Relaxed point defects in SnGeTi2Ru4 (P4/mmm)

Each is one defect in a periodic cell, named by the atoms that it adds and removes. Nearby atoms may have rearranged, and its site needn't be the most stable one. Unless it was free, the lattice is the bulk crystal's, which may come from another functional.

One interstitial Ti atom (Ge8Ru32Sn8Ti17, charge +2), loosely relaxed in r2SCAN:
65
Lattice="0 8.6863 -6.1623 8.6863 0 -6.1623 -8.6863 0 -6.1623" pbc="T T T"
Ti -0.13 8.555 -15.396
Ge 2.149 6.418 -15.346
Ru 2.174 8.679 -13.972
Ru -0.014 6.498 -13.922
Ru -2.185 8.665 -13.925
Sn 0.001 4.354 -12.359
Sn -4.329 8.684 -12.359
Sn 0.001 8.683 -12.356
Sn -4.327 4.355 -12.311
Ti -2.183 6.502 -12.319
Ti 2.152 6.492 -12.326
Sn 4.315 8.649 -12.337
Ru -0.446 2.232 -10.875
Ru -6.454 8.239 -10.877
Ru 6.489 4.315 -10.753
Ru -0.006 6.508 -10.754
Ru 4.316 6.485 -10.755
Ru 8.639 6.456 -10.751
Ru -2.172 8.681 -10.751
Ru 2.158 8.671 -10.754
Ru 4.327 2.149 -10.711
Ru -4.356 2.155 -10.742
Ru -6.525 4.333 -10.741
Ru 2.154 4.329 -10.707
Ru -2.191 4.401 -10.728
Ru -4.287 6.494 -10.729
Ru 6.458 8.641 -10.748
Ti 1.485 1.482 -10.333
Ti -0.017 4.337 -9.269
Ti -4.327 4.357 -9.277
Ti 4.381 4.381 -9.266
Ge 2.153 6.511 -9.285
Ge 6.49 6.487 -9.265
Ti -4.345 8.665 -9.271
Ti -0.029 8.653 -9.255
Ti 4.332 8.651 -9.272
Ge -2.265 2.146 -9.184
Ge -2.175 6.509 -9.236
Ge 2.468 2.459 -8.634
Ru -4.35 2.158 -7.779
Ru 0 2.172 -7.804
Ru -6.527 4.327 -7.783
Ru -2.191 4.325 -7.763
Ru 6.515 4.347 -7.779
Ru -4.357 6.495 -7.758
Ru -0.027 6.495 -7.774
Ru 4.351 6.513 -7.774
Ru 2.159 8.644 -7.809
Ru -2.19 8.655 -7.777
Ru 4.503 2.157 -7.684
Ru 2.158 4.494 -7.688
Ti -6.487 2.193 -6.449
Ti -2.191 2.15 -6.164
Ti 6.455 2.162 -6.247
Sn -4.368 4.315 -6.168
Sn -0.036 4.313 -6.174
Ti 2.166 6.448 -6.249
Ti -2.19 6.492 -6.186
Sn -0.028 8.656 -6.184
Ti 2.158 2.158 -6.016
Ru -0.014 2.153 -4.594
Ge 2.148 2.145 -3.119
Ge -2.172 2.153 -3.122
Ti -0.033 4.33 -3.109
Ru -0.037 2.158 -1.643

One interstitial Ti atom (Ge8Ru32Sn8Ti17, charge +4), loosely relaxed in r2SCAN:
65
Lattice="0 8.6863 -6.1623 8.6863 0 -6.1623 -8.6863 0 -6.1623" pbc="T T T"
Ru 0.018 6.524 -16.911
Ti -0.395 8.288 -15.006
Ru 2.176 8.681 -13.964
Ru -0.025 6.416 -13.862
Ru -2.269 8.656 -13.865
Sn 0.01 4.39 -12.373
Ti 2.187 6.518 -12.36
Ti 2.154 2.152 -12.316
Ti -2.211 6.471 -12.265
Sn 4.351 8.685 -12.346
Ru -0.223 2.417 -10.89
Ru -6.265 8.46 -10.895
Ru -4.359 2.17 -10.754
Ru -6.514 4.328 -10.752
Ru 6.525 4.333 -10.764
Ru 2.168 4.38 -10.761
Ru 4.334 6.52 -10.766
Ru -2.159 0.018 -10.746
Ru -2.215 4.383 -10.736
Ru -4.301 6.469 -10.738
Ru 0.002 6.521 -10.745
Ti 0.783 0.776 -10.005
Ti -4.351 4.334 -9.251
Ti -0.025 4.39 -9.251
Ti 4.38 4.379 -9.267
Ge 6.424 6.423 -9.305
Ge 2.17 6.526 -9.268
Ti -4.295 8.657 -9.252
Ge -2.228 2.18 -9.238
Ge 2.417 2.411 -9.182
Ge -6.504 6.455 -9.238
Ge -2.151 6.533 -9.249
Ru -4.356 2.174 -7.765
Ru 0.002 2.174 -7.804
Ru 4.374 2.166 -7.761
Ru -6.511 4.325 -7.766
Ru -2.174 4.343 -7.768
Ru 6.514 4.335 -7.785
Ru 2.168 4.368 -7.763
Ru -4.339 6.51 -7.765
Ru 0.002 6.51 -7.772
Ru 4.338 6.513 -7.782
Ru -2.175 8.685 -7.777
Ru 2.191 8.68 -7.785
Sn -0.008 8.678 -6.286
Sn -4.288 0.008 -6.214
Ti -2.163 2.185 -6.198
Ti 2.175 2.172 -6.169
Ti 6.46 2.186 -6.205
Sn -4.345 4.338 -6.18
Sn 0.001 4.346 -6.185
Sn 4.34 4.337 -6.192
Ti -2.17 6.515 -6.183
Ti 2.187 6.456 -6.207
Sn 0.016 0.014 -6.122
Ru -2.16 0.002 -4.581
Ru 2.183 0 -4.598
Ru -4.305 2.162 -4.602
Ru 0.003 2.179 -4.6
Ti 0.009 0.004 -3.114
Ti 4.32 0.012 -3.114
Ge -2.157 2.168 -3.106
Ge 2.168 2.165 -3.097
Ti 0.014 4.318 -3.114
Ru -0.002 2.19 -1.622

One interstitial Ti atom (Ge8Ru32Sn8Ti17, charge -2), loosely relaxed in r2SCAN:
65
Lattice="0 8.6863 -6.1623 8.6863 0 -6.1623 -8.6863 0 -6.1623" pbc="T T T"
Ti -0.064 8.652 -15.429
Ge 2.155 6.442 -15.034
Ru -0.042 6.524 -13.872
Ti -2.17 2.186 -12.33
Sn -4.343 4.389 -12.314
Sn -0.012 4.352 -12.32
Sn 4.355 4.353 -12.316
Ti -2.196 6.545 -12.324
Ti 6.518 6.524 -12.327
Sn -8.668 8.667 -12.314
Ti 2.163 6.532 -12.245
Ru -0.12 2.207 -10.771
Ru 0.001 6.538 -10.751
Ru -6.538 7.66 -10.755
Ru -2.204 0.02 -10.746
Ti 2.042 1.101 -10.719
Ru -4.341 2.196 -10.749
Ru 4.433 2.226 -10.705
Ru 2.171 4.314 -10.718
Ru -6.525 4.401 -10.715
Ru -2.17 4.376 -10.739
Ru 6.507 4.352 -10.737
Ru -4.199 6.489 -10.704
Ru 4.332 6.53 -10.744
Ru 8.503 6.458 -10.699
Ti -4.34 0.027 -9.257
Ge -2.168 2.195 -9.259
Ti -0.036 4.348 -9.277
Ti -4.311 4.382 -9.266
Ti 4.381 4.371 -9.262
Ti 8.646 4.364 -9.258
Ge 2.163 6.541 -9.307
Ge 6.509 2.2 -9.248
Ge -2.169 6.537 -9.246
Ge 6.486 6.528 -9.238
Ge 2.261 2.368 -8.828
Ru -2.207 0.024 -7.75
Ru -4.298 2.2 -7.805
Ru -0.025 2.204 -7.758
Ru -6.513 4.364 -7.768
Ru -2.172 4.364 -7.764
Ru 2.164 4.405 -7.76
Ru 6.507 4.371 -7.752
Ru -0.036 6.531 -7.804
Ru 4.363 6.555 -7.789
Ru 2.161 0.08 -7.734
Ru 4.411 2.214 -7.698
Ru -4.329 6.521 -7.719
Ti -6.471 2.333 -6.531
Ti 2.166 6.46 -6.439
Sn -0.013 0.034 -6.178
Sn 4.332 0.016 -6.172
Ti -2.194 2.189 -6.167
Sn -0.015 4.365 -6.166
Sn -4.421 0.026 -6.117
Ti 2.167 2.219 -6.063
Ru -2.164 0.032 -4.582
Ru 2.162 0.022 -4.59
Ru -0.015 2.196 -4.582
Ge 2.161 2.207 -3.166
Ti -4.344 0.027 -3.106
Ti -0.03 0.018 -3.098
Ru 2.162 0.066 -1.676
Ru -2.174 0.012 -1.596
Ru -0.054 2.18 -1.625

One interstitial Ti atom (Ge8Ru32Sn8Ti17, charge -4), loosely relaxed in r2SCAN:
65
Lattice="0 8.6863 -6.1623 8.6863 0 -6.1623 -8.6863 0 -6.1623" pbc="T T T"
Ti -0.125 8.561 -15.382
Ge 2.166 6.445 -15.27
Ru 0 6.486 -13.872
Sn 0.017 4.321 -12.3
Sn 4.348 4.348 -12.319
Sn -4.322 4.367 -12.292
Ti -2.177 6.517 -12.312
Ti 2.172 6.526 -12.286
Ti 6.515 6.514 -12.321
Sn 4.303 8.681 -12.341
Sn 8.667 8.665 -12.32
Ru -0.53 2.208 -10.851
Ru -6.494 8.04 -10.854
Ru -4.361 2.164 -10.715
Ru 4.352 2.224 -10.7
Ru -6.523 4.328 -10.716
Ru 2.213 4.341 -10.703
Ru 6.523 4.34 -10.743
Ru -2.196 4.436 -10.705
Ru 8.599 6.417 -10.739
Ru -4.245 6.486 -10.703
Ru -0.002 6.517 -10.74
Ru 4.336 6.524 -10.747
Ru 6.431 8.618 -10.737
Ru 2.164 8.672 -10.722
Ti 1.464 1.35 -10.398
Ti 4.286 0.006 -9.283
Ti -0.003 4.288 -9.287
Ti -4.331 4.354 -9.252
Ti 4.41 4.41 -9.253
Ge 2.175 6.517 -9.279
Ge -2.169 6.522 -9.226
Ge 6.504 6.508 -9.244
Ti -0.018 8.675 -9.244
Ti 4.339 8.681 -9.241
Ge -2.224 2.165 -9.148
Ge 2.485 2.476 -8.783
Ru 2.155 0.078 -7.781
Ru -4.316 2.174 -7.754
Ru 0.079 2.152 -7.797
Ru -6.514 4.36 -7.755
Ru 6.536 4.369 -7.761
Ru -0.011 6.501 -7.772
Ru 4.371 6.538 -7.763
Ru -2.188 8.681 -7.768
Ru -2.206 0.004 -7.712
Ru 4.488 2.197 -7.688
Ru -2.175 4.337 -7.749
Ru 2.191 4.47 -7.706
Ru -4.345 6.512 -7.74
Ti -6.48 2.205 -6.384
Ti 2.161 6.436 -6.283
Sn 0.007 0.01 -6.168
Ti 6.457 2.163 -6.244
Sn -0.008 4.298 -6.184
Sn -4.383 0.021 -6.127
Ti -2.162 2.172 -6.135
Ti 2.166 2.166 -6.066
Ru -2.172 0.004 -4.575
Ru -0.021 2.165 -4.566
Ge -2.169 2.178 -3.111
Ge 2.16 2.164 -3.103
Ti -0.007 4.338 -3.082
Ru 2.159 0.006 -1.643
Ru -0.001 2.163 -1.635

One interstitial Ti atom (Ge8Ru32Sn8Ti17, charge +1, atomic moments summing to 1 μB), loosely relaxed in r2SCAN:
65
Lattice="0 8.6863 -6.1623 8.6863 0 -6.1623 -8.6863 0 -6.1623" pbc="T T T"
Ti -0.132 8.551 -15.403
Ru 2.172 8.684 -13.966
Ru -0.008 6.496 -13.923
Ru -2.188 8.67 -13.926
Sn -0.005 4.356 -12.356
Sn -4.327 8.677 -12.356
Sn -0.001 8.682 -12.356
Sn -4.328 4.355 -12.31
Ti -2.182 6.502 -12.325
Ti 2.157 6.495 -12.327
Sn 4.314 8.651 -12.339
Ru -0.451 2.249 -10.878
Ru -6.435 8.236 -10.878
Ru 6.49 4.318 -10.752
Ru -0.005 6.511 -10.754
Ru 4.319 6.486 -10.754
Ru 8.643 6.45 -10.757
Ru 6.454 8.643 -10.754
Ru -2.17 8.681 -10.751
Ru 2.156 8.672 -10.751
Ru 4.331 2.146 -10.716
Ru -4.361 2.154 -10.74
Ru -6.528 4.326 -10.739
Ru 2.15 4.332 -10.712
Ru -2.201 4.409 -10.724
Ru -4.279 6.482 -10.726
Ti 1.468 1.468 -10.334
Ti -4.335 4.348 -9.269
Ti -0.027 4.333 -9.272
Ti 4.38 4.379 -9.268
Ge 2.155 6.51 -9.285
Ge 6.494 6.491 -9.267
Ti -4.349 8.654 -9.273
Ti -0.027 8.655 -9.254
Ti 4.33 8.655 -9.27
Ge -2.257 2.154 -9.191
Ge -6.53 6.426 -9.191
Ge -2.174 6.509 -9.241
Ge 2.463 2.453 -8.649
Ru -4.345 2.156 -7.778
Ru 0.004 2.171 -7.799
Ru -6.528 4.333 -7.783
Ru -2.192 4.327 -7.758
Ru 6.514 4.347 -7.783
Ru -4.355 6.493 -7.754
Ru -0.026 6.498 -7.773
Ru 4.352 6.512 -7.779
Ru 2.159 8.644 -7.805
Ru -2.187 8.656 -7.775
Ru 4.495 2.161 -7.687
Ru 2.162 4.486 -7.691
Ti -6.49 2.19 -6.435
Ti -2.189 2.154 -6.164
Ti 6.45 2.161 -6.247
Sn -4.37 4.314 -6.165
Sn -0.034 4.312 -6.176
Ti 2.165 6.444 -6.246
Ti -2.186 6.497 -6.182
Sn -0.022 8.662 -6.173
Ti 2.159 2.158 -6.02
Ru -0.014 2.152 -4.591
Ge 2.151 2.148 -3.113
Ge -2.174 2.153 -3.122
Ti -0.029 4.328 -3.108
Ru -0.036 2.157 -1.64

One interstitial Ti atom (Ge8Ru32Sn8Ti17, charge -1, atomic moments summing to 1 μB), relaxed in r2SCAN:
65
Lattice="0 8.6863 -6.1623 8.6863 0 -6.1623 -8.6863 0 -6.1623" pbc="T T T"
Ge 2.158 6.464 -15.019
Ru -0.041 6.533 -13.873
Ti -2.169 2.189 -12.323
Sn -4.344 4.381 -12.317
Sn -0.02 4.356 -12.316
Sn 4.349 4.351 -12.312
Ti -2.189 6.537 -12.324
Ti 6.517 6.528 -12.322
Sn -8.676 8.674 -12.311
Sn -4.378 8.685 -12.304
Ti 2.162 6.535 -12.24
Ti 2.146 1.074 -10.835
Ru -6.522 7.649 -10.761
Ru -2.193 0.026 -10.736
Ru -4.347 2.194 -10.745
Ru -0.078 2.202 -10.734
Ru 4.407 2.209 -10.708
Ru 2.163 4.311 -10.715
Ru -6.523 4.407 -10.716
Ru -2.17 4.364 -10.737
Ru 6.502 4.352 -10.738
Ru -4.195 6.482 -10.697
Ru -0.002 6.536 -10.745
Ru 4.33 6.528 -10.742
Ru 8.51 6.473 -10.693
Ti -4.337 0.021 -9.257
Ti -0.032 -0.001 -9.266
Ge -2.167 2.198 -9.257
Ti -4.313 4.38 -9.259
Ti -0.041 4.354 -9.265
Ti 4.37 4.359 -9.262
Ti 8.638 4.377 -9.259
Ge 2.166 6.542 -9.307
Ge 6.499 2.2 -9.249
Ge -2.169 6.534 -9.237
Ge 6.487 6.528 -9.236
Ge 2.187 2.346 -8.865
Ru -2.194 0.024 -7.755
Ru -4.3 2.193 -7.799
Ru -6.521 4.386 -7.775
Ru -2.176 4.365 -7.756
Ru 2.161 4.388 -7.764
Ru 6.503 4.367 -7.751
Ru -0.03 6.536 -7.802
Ru 4.356 6.543 -7.794
Ru 2.161 0.085 -7.715
Ru -0.042 2.21 -7.728
Ru 4.383 2.21 -7.71
Ru -4.325 6.524 -7.711
Ti -6.513 2.359 -6.565
Ti 2.156 6.444 -6.449
Sn -0.018 0.03 -6.168
Sn 4.341 0.02 -6.166
Ti -2.193 2.191 -6.161
Sn -0.017 4.377 -6.157
Ti 2.165 2.22 -6.078
Ru -2.164 0.029 -4.572
Ru 2.162 0.019 -4.586
Ru -0.018 2.199 -4.58
Ge 2.161 2.213 -3.177
Ti -4.34 0.011 -3.102
Ti -0.027 0.022 -3.094
Ru 2.162 0.08 -1.662
Ru -2.174 0.019 -1.594
Ru -0.06 2.187 -1.628

One interstitial Ru atom (Ge8Ru33Sn8Ti16, charge -2), loosely relaxed in r2SCAN:
65
Lattice="0 8.6863 -6.1623 8.6863 0 -6.1623 -8.6863 0 -6.1623" pbc="T T T"
Ge -2.192 6.531 -15.401
Ge 2.168 6.408 -14.979
Ru -0.05 6.524 -13.87
Ti -2.161 2.187 -12.324
Sn -0.009 4.339 -12.329
Sn -4.355 4.396 -12.327
Ti -2.203 6.545 -12.325
Ti 2.161 6.523 -12.233
Ru -4.356 2.204 -10.761
Ru -0.007 6.528 -10.762
Ru 4.334 6.518 -10.755
Ru -2.19 0.022 -10.746
Ru 2.181 1.125 -10.703
Ru -0.15 2.238 -10.705
Ru 4.492 2.243 -10.693
Ru 2.158 4.283 -10.722
Ru -2.181 4.367 -10.746
Ru 6.505 4.366 -10.746
Ru -6.521 4.454 -10.72
Ru -4.215 6.494 -10.701
Ru 8.514 6.486 -10.695
Ru -6.545 7.607 -10.705
Ge -2.182 2.193 -9.254
Ti -4.316 4.371 -9.259
Ti -0.045 4.36 -9.261
Ti 4.374 4.353 -9.265
Ti 8.635 4.381 -9.264
Ge -2.179 6.537 -9.253
Ge 2.163 6.509 -9.336
Ti -0.006 0.013 -9.245
Ti 4.331 0.032 -9.245
Ge 6.516 2.199 -9.238
Ge 2.167 2.323 -8.821
Ru -2.197 0.025 -7.757
Ru -4.313 2.185 -7.814
Ru -6.521 4.326 -7.761
Ru -2.181 4.364 -7.763
Ru 2.157 4.406 -7.763
Ru 6.504 4.365 -7.753
Ru -0.047 6.548 -7.814
Ru 4.371 6.551 -7.806
Ru 2.163 0.023 -7.694
Ru -0.043 2.218 -7.715
Ru 4.379 2.211 -7.707
Ru -4.314 6.516 -7.713
Ti -6.52 2.17 -6.491
Ti 2.157 6.565 -6.492
Sn -8.628 0.023 -6.15
Sn -0.022 0.031 -6.17
Sn 4.347 0.016 -6.17
Ti -2.203 2.197 -6.171
Sn -4.353 4.334 -6.165
Sn -0.01 4.397 -6.164
Ti -2.159 6.532 -6.17
Sn -4.422 0.024 -6.149
Ti 2.164 2.212 -6.072
Ru -2.172 0.025 -4.583
Ru 2.163 0.026 -4.62
Ru -0.012 2.214 -4.593
Ge 2.161 2.227 -3.172
Ti -0.036 0.025 -3.123
Ti 4.36 0.022 -3.122
Ru 2.161 0.023 -1.766
Ru -2.167 0.017 -1.595
Ru -0.044 2.184 -1.644

One interstitial Ru atom (Ge8Ru33Sn8Ti16, charge -1, atomic moments summing to 1 μB), relaxed in r2SCAN:
65
Lattice="0 8.6863 -6.1623 8.6863 0 -6.1623 -8.6863 0 -6.1623" pbc="T T T"
Ge 2.165 6.405 -14.997
Ru -0.047 6.529 -13.874
Ti -2.164 2.188 -12.325
Sn -0.015 4.347 -12.327
Sn 4.338 4.343 -12.325
Sn -4.349 4.387 -12.327
Ti -2.2 6.543 -12.325
Ti 2.161 6.524 -12.236
Ru -4.358 2.201 -10.757
Ru -0.006 6.532 -10.757
Ru 4.332 6.522 -10.751
Ru -2.189 0.021 -10.742
Ru 2.181 1.116 -10.728
Ru -0.146 2.237 -10.709
Ru 4.485 2.245 -10.696
Ru 2.159 4.284 -10.724
Ru -2.181 4.367 -10.743
Ru 6.505 4.366 -10.746
Ru -6.521 4.453 -10.722
Ru -4.22 6.495 -10.706
Ru 8.523 6.485 -10.698
Ru -6.544 7.616 -10.728
Ti -0.021 0.015 -9.251
Ti 4.347 0.029 -9.252
Ge -2.185 2.196 -9.253
Ti -4.314 4.374 -9.26
Ti -0.048 4.357 -9.261
Ti 4.377 4.354 -9.265
Ti 8.633 4.381 -9.264
Ge -2.177 6.535 -9.253
Ge 2.162 6.512 -9.331
Ge 6.517 2.201 -9.238
Ge 6.494 6.529 -9.239
Ge 2.167 2.328 -8.837
Ru -2.192 0.025 -7.758
Ru -4.319 2.189 -7.807
Ru -6.522 4.333 -7.762
Ru -2.182 4.364 -7.761
Ru 2.158 4.398 -7.764
Ru 6.504 4.365 -7.753
Ru -0.041 6.544 -7.808
Ru 4.367 6.549 -7.8
Ru 2.162 0.024 -7.716
Ru -0.041 2.214 -7.72
Ru 4.376 2.206 -7.712
Ru -4.317 6.519 -7.718
Ti -6.521 2.225 -6.484
Ti 2.159 6.508 -6.484
Sn -8.649 0.023 -6.151
Sn -4.4 0.024 -6.15
Sn -0.018 0.031 -6.169
Sn 4.343 0.017 -6.169
Ti -2.201 2.198 -6.169
Sn -0.015 4.388 -6.163
Ti -2.161 6.531 -6.168
Ti 2.165 2.209 -6.074
Ru -2.171 0.026 -4.58
Ru 2.163 0.025 -4.605
Ru -0.01 2.21 -4.589
Ge 2.161 2.223 -3.168
Ti -0.033 0.024 -3.112
Ti 4.357 0.023 -3.111
Ru 2.161 0.023 -1.721
Ru -2.171 0.017 -1.595
Ru -0.041 2.186 -1.638

One interstitial Ru atom (Ge8Ru33Sn8Ti16, charge -3, atomic moments summing to 1 μB), relaxed in r2SCAN:
65
Lattice="0 8.6863 -6.1623 8.6863 0 -6.1623 -8.6863 0 -6.1623" pbc="T T T"
Ru -0.033 6.483 -16.889
Ru -2.182 8.682 -16.881
Ru 2.204 8.458 -16.521
Ti 0.016 8.685 -15.378
Ru -0.03 6.506 -13.926
Ru -2.184 8.677 -13.917
Ru 2.167 8.647 -13.806
Ti -2.158 2.178 -12.328
Ti 2.211 2.995 -12.318
Sn -0.047 4.399 -12.33
Ti 2.166 6.438 -12.326
Ti -6.522 6.532 -12.327
Ti -2.188 6.503 -12.326
Sn -4.276 8.632 -12.325
Sn 8.519 8.592 -12.329
Sn -0.025 8.658 -12.328
Sn 4.358 8.667 -12.327
Ru -4.339 2.166 -10.761
Ru 2.168 8.65 -10.849
Ru -0.041 2.195 -10.72
Ru 4.352 2.189 -10.703
Ru -2.177 4.333 -10.738
Ru 6.503 4.326 -10.73
Ru -4.324 6.489 -10.721
Ru -0.032 6.504 -10.729
Ru 4.362 6.506 -10.734
Ru -2.182 8.679 -10.736
Ru 2.161 4.394 -10.488
Ti -4.337 4.326 -9.287
Ge 2.159 6.439 -9.282
Ti 0.017 8.684 -9.28
Ti 4.347 0.004 -9.205
Ge 2.153 2.129 -9.183
Ge -2.18 2.158 -9.244
Ti -0.03 4.313 -9.212
Ti 4.348 4.33 -9.202
Ge -6.526 6.427 -9.203
Ge -2.178 6.506 -9.246
Ge 6.508 6.508 -9.246
Ru 2.2 8.471 -8.129
Ru -6.529 4.38 -8.002
Ru -4.334 2.188 -7.785
Ru -2.184 4.323 -7.761
Ru 6.507 4.332 -7.753
Ru -4.32 6.506 -7.756
Ru -0.031 6.485 -7.765
Ru 4.362 6.494 -7.769
Ru -2.184 8.679 -7.775
Ru -0.025 2.158 -7.732
Ru 4.348 2.167 -7.73
Ru 2.16 4.328 -7.679
Ru -6.617 0.939 -6.154
Ti 2.164 2.141 -6.166
Ti -2.207 2.157 -6.165
Sn -0.018 4.334 -6.165
Sn 4.34 4.347 -6.165
Sn -4.28 4.405 -6.165
Ti -2.182 6.488 -6.163
Ru 2.163 4.33 -4.651
Ru -0.029 2.156 -4.599
Ti 4.345 0.004 -3.123
Ge 2.153 2.13 -3.15
Ge -2.178 2.158 -3.083
Ti -0.03 4.312 -3.119
Ru -0.036 2.192 -1.611

One interstitial Sn atom (Ge8Ru32Sn9Ti16, charge +2), loosely relaxed in r2SCAN:
65
Lattice="0 8.6863 -6.1623 8.6863 0 -6.1623 -8.6863 0 -6.1623" pbc="T T T"
Ti -0.054 8.632 -15.484
Ru -0.024 6.521 -13.961
Ru 2.171 8.522 -13.998
Ru -2.167 8.661 -13.964
Sn -0.032 4.356 -12.389
Ti -2.181 6.506 -12.373
Ti 2.16 6.537 -12.38
Sn -4.331 8.654 -12.388
Sn 4.324 8.685 -12.347
Ru -0.191 2.169 -10.856
Ru 2.156 4.517 -10.852
Ru 6.51 4.349 -10.781
Ru -2.198 4.352 -10.782
Ru -4.335 6.488 -10.783
Ru -0.03 6.521 -10.785
Ru 4.349 6.508 -10.783
Ru 8.659 6.498 -10.783
Ru -6.516 8.503 -10.849
Ru -2.165 8.661 -10.782
Ru 6.5 8.662 -10.78
Ru -4.291 2.161 -10.694
Ru -6.525 4.4 -10.692
Ru 2.163 8.613 -10.692
Sn 2.157 2.164 -9.991
Ge -2.201 2.164 -9.283
Ti -4.315 4.372 -9.266
Ti -0.059 4.384 -9.323
Ti 4.378 4.377 -9.32
Ti 8.637 4.372 -9.267
Ge -6.523 6.484 -9.282
Ge -2.181 6.506 -9.286
Ge 2.162 6.526 -9.282
Ge 6.505 6.504 -9.297
Ti -4.305 8.628 -9.322
Ti -0.049 8.638 -9.266
Ti 4.373 8.637 -9.269
Ge -6.524 2.161 -9.133
Ru -4.322 2.157 -7.792
Ru -0.156 2.173 -7.835
Ru 4.489 2.15 -7.833
Ru -2.176 4.348 -7.797
Ru 6.49 4.348 -7.801
Ru -6.531 4.361 -7.796
Ru 2.149 4.483 -7.836
Ru -4.335 6.512 -7.793
Ru -0.025 6.5 -7.795
Ru 4.351 6.491 -7.798
Ru 2.167 8.646 -7.796
Ru -2.188 8.659 -7.796
Ge 2.17 2.159 -7.697
Ti -6.522 2.16 -6.468
Sn 0.009 0.01 -6.194
Ti -2.151 2.16 -6.218
Ti 6.473 2.164 -6.216
Sn -4.343 4.344 -6.223
Sn -0.001 4.324 -6.186
Sn 4.313 4.314 -6.194
Ti -2.18 6.506 -6.204
Ti 2.165 6.474 -6.216
Sn -0.02 8.665 -6.223
Ti 2.158 2.163 -5.502
Ru -4.18 2.153 -4.692
Ru -0.077 2.162 -4.533
Ge -2.161 2.161 -3.121
Ru -0.038 2.168 -1.63

One interstitial Sn atom (Ge8Ru32Sn9Ti16, charge -2), loosely relaxed in r2SCAN:
65
Lattice="0 8.6863 -6.1623 8.6863 0 -6.1623 -8.6863 0 -6.1623" pbc="T T T"
Ru -0.035 6.505 -16.88
Ru 2.097 8.682 -16.898
Ti -0.001 4.342 -15.402
Ge 2.108 6.467 -15.4
Ru -2.207 8.667 -13.993
Ru 0 6.52 -13.922
Ru 4.284 6.501 -13.863
Ru 0.021 2.194 -13.84
Ti -2.211 6.397 -12.633
Ti 2.15 2.173 -12.301
Sn 4.297 4.343 -12.3
Sn -0.029 4.36 -12.286
Ti -6.541 6.526 -12.304
Ti 2.126 6.535 -12.317
Sn 8.658 8.683 -12.303
Ti -2.212 2.176 -12.225
Ti 6.481 6.496 -12.188
Ru -4.513 6.475 -10.776
Ru -2.202 0.006 -10.723
Ru -4.381 2.181 -10.719
Ru -0.049 2.176 -10.722
Ru 4.112 2.263 -10.689
Ru -6.554 4.339 -10.715
Ru 6.471 4.319 -10.685
Ru -2.21 4.393 -10.684
Ru 2.122 4.367 -10.716
Ru 0.038 6.499 -10.718
Ru 4.296 6.515 -10.719
Ru 2.143 8.684 -10.724
Ti -2.271 7.581 -10.628
Sn 4.318 0.024 -9.257
Ge -2.211 2.174 -9.281
Ti -4.413 4.37 -9.253
Ge 6.472 6.516 -9.296
Ti -0.007 0.002 -9.23
Ge -6.536 2.178 -9.222
Ge 2.077 2.223 -9.228
Ti -0.004 4.345 -9.239
Ti 4.267 4.333 -9.229
Ge 2.13 6.514 -9.238
Ge 6.56 2.317 -8.837
Ge -2.128 6.315 -8.746
Ru -4.414 2.182 -7.784
Ru -0.009 2.163 -7.764
Ru 4.262 6.519 -7.774
Ru 2.115 0.001 -7.72
Ru 4.295 2.198 -7.689
Ru -6.551 4.347 -7.732
Ru -2.207 4.275 -7.723
Ru 2.128 4.337 -7.731
Ru 6.475 4.384 -7.732
Ru 0.043 6.495 -7.69
Ru -2.164 8.636 -7.68
Ti -2.224 2.225 -6.4
Sn -4.332 0.032 -6.16
Sn -0.118 0.018 -6.093
Sn 4.314 0.004 -6.117
Ti 2.118 2.169 -6.143
Sn -0.036 4.323 -6.125
Sn 4.292 4.346 -6.134
Ru -2.236 1.06 -4.533
Ru 0.116 2.226 -4.506
Ti -0.009 0.024 -3.075
Ti 4.285 0 -3.074
Ru 2.147 0 -1.578

One interstitial Sn atom (Ge8Ru32Sn9Ti16, charge -4), loosely relaxed in r2SCAN:
65
Lattice="0 8.6863 -6.1623 8.6863 0 -6.1623 -8.6863 0 -6.1623" pbc="T T T"
Ti -0.072 8.616 -15.499
Ru 2.029 8.351 -13.961
Ru -2.116 4.423 -13.95
Ru -0.061 6.452 -13.946
Ru -2.188 8.663 -13.931
Ti -2.168 6.498 -12.35
Sn 0 0.059 -12.309
Sn 0.012 4.303 -12.318
Ti 2.155 6.501 -12.333
Sn -4.341 8.674 -12.347
Sn -0.018 8.658 -12.341
Ru -0.608 2.234 -10.808
Ru 2.276 4.515 -10.769
Ru -4.32 6.501 -10.764
Ru -0.014 6.508 -10.751
Ru 4.34 6.568 -10.8
Ru -6.459 8.432 -10.81
Ru 6.451 8.591 -10.775
Ru -4.318 2.155 -10.673
Ru -6.508 4.379 -10.725
Ru -2.231 4.452 -10.726
Ru 2.161 8.632 -10.697
Sn 1.771 2.144 -10.144
Ti -0.029 4.345 -9.311
Ti -4.314 4.384 -9.262
Ti 4.414 4.412 -9.331
Ti 8.653 4.372 -9.273
Ge -6.528 6.444 -9.297
Ge -2.187 6.537 -9.262
Ge 2.174 6.493 -9.25
Ge 6.511 6.507 -9.291
Ti 4.364 8.642 -9.276
Ti -0.034 8.652 -9.254
Ti 4.298 0.045 -9.247
Ge -6.519 2.165 -9.222
Ge -2.244 2.158 -9.136
Ge 2.474 1.906 -7.926
Ru 4.673 2.359 -7.921
Ru -0.004 2.12 -7.787
Ru -4.328 2.164 -7.78
Ru -2.162 4.348 -7.766
Ru -6.527 4.363 -7.8
Ru 2.218 4.372 -7.797
Ru -4.326 6.528 -7.782
Ru -0.007 6.516 -7.768
Ru 4.36 6.512 -7.787
Ru 2.159 8.629 -7.795
Ru -2.173 8.675 -7.788
Ti -6.531 2.152 -6.516
Ti 6.45 2.188 -6.253
Sn 4.29 0.067 -6.247
Ti -2.164 2.165 -6.189
Sn 0.033 4.302 -6.219
Sn 4.359 4.335 -6.175
Sn -4.338 4.364 -6.22
Ti -2.183 6.543 -6.191
Ti 2.179 6.462 -6.229
Ti 2.174 2.158 -5.685
Ru -4.282 2.199 -4.668
Ru -2.172 0.008 -4.594
Ru -0.056 2.154 -4.588
Ru -2.156 4.365 -4.645
Ru -0.027 6.482 -4.648
Ge -2.112 2.192 -3.188
Ru 0.009 2.165 -1.692
